Relaxed crystal structures

WMo (Fd-3m), relaxed in r2SCAN:
{"group": "Fd-3m", "origin": 2, "cell": {"a": 6.32}, "sites": [["W", "8a", 0.125, 0.125, 0.125], ["Mo", "8b", 0.375, 0.375, 0.375]]}

NbWB (Cmcm), relaxed in r2SCAN:
{"group": "Cmcm", "cell": {"a": 3.261, "b": 14.948, "c": 3.178}, "sites": [["Nb", "4c", 0, 0.086, 0.25], ["W", "4c", 0, 0.2995, 0.25], ["B", "4c", 0, 0.4656, 0.25]]}

WIr2 (Pnma), relaxed in r2SCAN:
{"group": "Pnma", "cell": {"a": 4.801, "b": 4.381, "c": 8.346}, "sites": [["W", "4c", 0.1703, 0.25, 0.1569], ["Ir", "4c", 0.1571, 0.25, 0.8281], ["Ir", "4c", 0.1666, 0.25, 0.4932]]}

WIr2 (Cmcm), relaxed in r2SCAN:
{"group": "Cmcm", "cell": {"a": 8.306, "b": 4.847, "c": 4.362}, "sites": [["W", "4c", 0, 0.3276, 0.25], ["Ir", "8g", 0.3304, 0.3372, 0.25]]}

TaVW (Imma), relaxed in r2SCAN:
{"group": "Imma", "cell": {"a": 5.106, "b": 5.2, "c": 7.267}, "sites": [["Ta", "4e", 0, 0.25, 0.6249], ["V", "4c", 0.25, 0.25, 0.25], ["W", "4a", 0, 0, 0]]}

TaVW (P4/nmm), relaxed in r2SCAN:
{"group": "P4/nmm", "origin": 2, "cell": {"a": 3.154, "c": 9.49}, "sites": [["Ta", "2c", 0.25, 0.25, 0.0944], ["W", "2c", 0.25, 0.25, 0.7327], ["V", "2c", 0.25, 0.25, 0.4195]]}

TiV6W5 (Immm), relaxed in r2SCAN:
{"group": "Immm", "cell": {"a": 4.333, "b": 6.148, "c": 13.07}, "sites": [["Ti", "2a", 0, 0, 0], ["V", "4h", 0, 0.244, 0.5], ["V", "8l", 0, 0.2526, 0.1686], ["W", "2d", 0.5, 0, 0.5], ["W", "4i", 0, 0, 0.3325], ["W", "4j", 0.5, 0, 0.1635]]}

WGe2 (Pnma), relaxed in r2SCAN:
{"group": "Pnma", "cell": {"a": 6.377, "b": 3.466, "c": 8.539}, "sites": [["W", "4c", 0.2486, 0.25, 0.1706], ["Ge", "4c", 0.0645, 0.25, 0.8685], ["Ge", "4c", 0.1337, 0.25, 0.4598]]}

WGe2 (I4/mmm), relaxed in r2SCAN:
{"group": "I4/mmm", "cell": {"a": 3.323, "c": 8.179}, "sites": [["W", "2a", 0, 0, 0], ["Ge", "4e", 0, 0, 0.3377]]}
